Relaxed structures: Fm-3m RbF(100) on F-43m ZnSe(110)

3 cells of RbF(100) on 2 of ZnSe(110), with [011] along [1-10]; the film is strained by +1.0% and −4.8% in the plane and +1.0% along its normal. The learned potential PET-MAD placed the film on the substrate, for up to three pairs of terminations. DFT then relaxed up to 6 Å on each side of the interface, with the rest of the substrate held and the rest of the film rigid, and the same atoms of each slab alone.

The interface (21 F, 21 Rb, 20 Se and 20 Zn atoms), relaxed in r2SCAN+rVV10:
82
Lattice="3.9914 0 0 0 11.2894 0 0 0 51.84" pbc="T T F"
Se 3.988 4.357 6.692
Se 3.988 10.001 6.692
Zn 1.991 3.236 7.325
Zn 1.991 8.88 7.325
Zn 0.001 5.633 8.761
Zn 0.001 11.277 8.761
Se 1.995 1.408 8.862
Se 1.995 7.052 8.862
Se 0.001 4.252 10.817
Se 0.001 9.897 10.817
Zn 1.997 2.833 10.861
Zn 1.997 8.478 10.861
Zn 0 0 12.831
Se 1.996 1.411 12.831
Zn 0 5.645 12.831
Se 1.996 7.056 12.831
Zn 1.996 2.822 14.826
Se 0 4.234 14.826
Zn 1.996 8.467 14.826
Se 0 9.878 14.826
Zn 0 0 16.822
Se 1.996 1.411 16.822
Zn 0 5.645 16.822
Se 1.996 7.056 16.822
Zn 1.996 2.822 18.818
Se 0 4.234 18.818
Zn 1.996 8.467 18.818
Se 0 9.878 18.818
Zn 3.988 0.003 20.801
Se 1.992 1.422 20.825
Zn 3.987 5.664 20.785
Se 1.992 7.08 20.834
Se 3.984 4.233 22.78
Se 3.985 9.869 22.809
Zn 1.988 2.813 22.864
Zn 1.989 8.447 22.899
Zn 3.985 6.042 24.34
Zn 3.982 0.383 24.389
Se 1.987 1.548 24.925
Se 1.989 7.16 24.966
Rb 1.961 8.853 28.142
F 3.956 10.748 28.128
Rb 1.962 5.077 28.171
F 3.958 6.955 28.218
Rb 1.961 1.343 28.314
F 3.958 3.22 28.297
Rb 3.956 3.216 31.041
F 1.961 5.088 30.993
Rb 3.957 6.966 30.99
F 1.961 8.855 30.973
Rb 3.956 10.717 30.994
F 1.96 1.309 31.056
Rb 1.955 1.319 33.824
F 3.951 3.201 33.824
Rb 1.955 5.082 33.824
F 3.951 6.964 33.824
Rb 1.955 8.845 33.824
F 3.951 10.727 33.824
F 1.955 1.319 36.645
Rb 3.951 3.201 36.645
F 1.955 5.082 36.645
Rb 3.951 6.964 36.645
F 1.955 8.845 36.645
Rb 3.951 10.727 36.645
Rb 1.955 1.319 39.467
F 3.951 3.201 39.467
Rb 1.955 5.082 39.467
F 3.951 6.964 39.467
Rb 1.955 8.845 39.467
F 3.951 10.727 39.467
F 1.959 1.327 42.317
Rb 3.958 3.209 42.284
F 1.959 5.091 42.317
Rb 3.958 6.972 42.284
F 1.959 8.854 42.317
Rb 3.958 10.736 42.284
Rb 1.954 1.321 45.116
F 3.95 3.202 45.054
Rb 1.954 5.084 45.116
F 3.95 6.965 45.054
Rb 1.954 8.847 45.116
F 3.95 10.728 45.054

The strained slab of Fm-3m RbF(100) alone (21 F and 21 Rb atoms), relaxed in r2SCAN+rVV10:
42
Lattice="3.9914 0 0 0 11.2894 0 0 0 30.24" pbc="T T F"
Rb 1.939 1.328 6.647
Rb 1.946 5.093 6.647
F 3.939 3.207 6.71
F 3.941 6.974 6.711
Rb 1.944 8.857 6.651
F 3.938 10.737 6.711
F 1.943 1.335 9.449
F 1.942 5.098 9.45
Rb 3.939 3.217 9.487
Rb 3.941 6.98 9.488
F 1.942 8.865 9.453
Rb 3.941 10.747 9.488
Rb 1.948 1.314 12.301
F 3.944 3.196 12.301
Rb 1.948 5.077 12.301
F 3.944 6.959 12.301
Rb 1.948 8.84 12.301
F 3.944 10.722 12.301
F 1.948 1.314 15.122
Rb 3.944 3.196 15.122
F 1.948 5.077 15.122
Rb 3.944 6.959 15.122
F 1.948 8.84 15.122
Rb 3.944 10.722 15.122
Rb 1.948 1.314 17.944
F 3.944 3.196 17.944
Rb 1.948 5.077 17.944
F 3.944 6.959 17.944
Rb 1.948 8.84 17.944
F 3.944 10.722 17.944
F 1.952 1.323 20.794
Rb 3.951 3.204 20.761
F 1.952 5.086 20.794
Rb 3.951 6.967 20.761
F 1.952 8.849 20.794
Rb 3.951 10.731 20.761
F 3.943 3.197 23.531
F 3.943 6.96 23.531
F 3.943 10.723 23.531
Rb 1.948 1.316 23.593
Rb 1.948 5.079 23.593
Rb 1.948 8.842 23.593
